Relaxed point defects in Ti8C3N4 (C2/m)

Each is one defect in a periodic cell, named by the atoms that it adds and removes. Nearby atoms may have rearranged, and its site needn't be the most stable one. Unless it was free, the lattice is the bulk crystal's, which may come from another functional.

One N vacancy (C18N23Ti48), relaxed in r2SCAN:
89
Lattice="-4.2563 8.5374 4.2662 -4.2563 -8.5374 4.2662 8.5397 4.2687 4.268" pbc="T T T"
Ti -2.139 -2.211 2.146
N 0.004 -2.13 2.131
Ti 0.07 0.008 2.135
N 2.139 0.003 2.133
N 0.007 2.148 2.13
Ti 2.129 2.087 2.12
N -2.131 4.269 2.137
Ti -2.039 -4.269 4.212
Ti 2.126 0.003 4.199
Ti -2.144 4.269 4.21
Ti 6.386 4.272 4.202
C -4.256 -8.534 4.265
Ti -4.256 -6.494 4.267
C -2.135 -6.381 4.273
C -2.136 -2.157 4.271
Ti 0.017 -2.136 4.263
C 2.142 -2.133 4.265
C -4.257 -0.004 4.267
Ti -2.102 -0.003 4.332
N 0.006 -0.002 4.267
Ti -4.257 2.105 4.266
C -2.126 2.128 4.264
Ti 0.006 2.145 4.269
C 2.142 2.134 4.267
Ti 4.277 2.124 4.265
C 6.41 2.141 4.271
N -4.256 4.269 4.266
C 0 4.267 4.263
Ti 2.157 4.265 4.336
N 4.278 4.271 4.268
Ti -4.256 6.433 4.267
C -2.125 6.41 4.265
Ti 0.01 6.395 4.271
C 2.141 6.402 4.269
Ti 4.332 0 6.325
Ti 0.08 -4.266 6.404
N 2.147 -4.266 6.399
Ti 2.157 -2.182 6.41
N -4.25 -2.147 6.397
Ti -2.13 -2.087 6.39
N 0.014 -2.134 6.4
N 4.277 -2.122 6.404
Ti -4.189 -0.007 6.4
N -2.12 -0.003 6.401
Ti -0.053 -0.003 6.396
N -4.252 2.129 6.398
Ti -2.122 2.07 6.4
N 0.008 2.132 6.401
N 4.277 2.121 6.405
Ti -6.395 2.211 6.412
Ti 2.154 2.181 6.414
N -6.381 4.269 6.396
Ti -4.31 4.27 6.392
Ti 0.077 4.265 6.389
N 2.145 4.266 6.401
Ti 4.213 4.261 6.399
Ti 2.146 6.34 6.404
N 0.014 6.403 6.4
N 4.279 6.398 6.403
Ti -2.119 6.466 6.397
Ti 6.423 6.48 6.389
Ti -0.05 8.541 6.411
Ti 4.337 8.536 6.409
Ti -4.305 -4.269 6.475
Ti 0.01 -2.133 8.538
C 2.163 -2.112 8.529
N -4.25 0.003 8.532
Ti -2.119 -0.005 8.472
C 0.016 -0.001 8.543
Ti -4.234 2.133 8.532
C -2.115 2.134 8.533
Ti 0.004 2.136 8.535
C 2.162 2.112 8.528
Ti 4.283 2.225 8.533
C -4.245 4.27 8.524
N 0.021 4.266 8.534
Ti 2.127 4.266 8.469
Ti 0.017 6.411 8.529
C 2.152 6.396 8.535
C 0.027 8.539 8.537
Ti -6.356 0.002 8.598
Ti 2.066 0 8.588
Ti -2.11 4.273 8.595
Ti 2.171 8.537 8.59
N -4.237 2.136 10.666
N 0.022 2.14 10.669
Ti 2.166 2.058 10.654
Ti -2.108 2.198 10.666
Ti -0.04 4.276 10.667
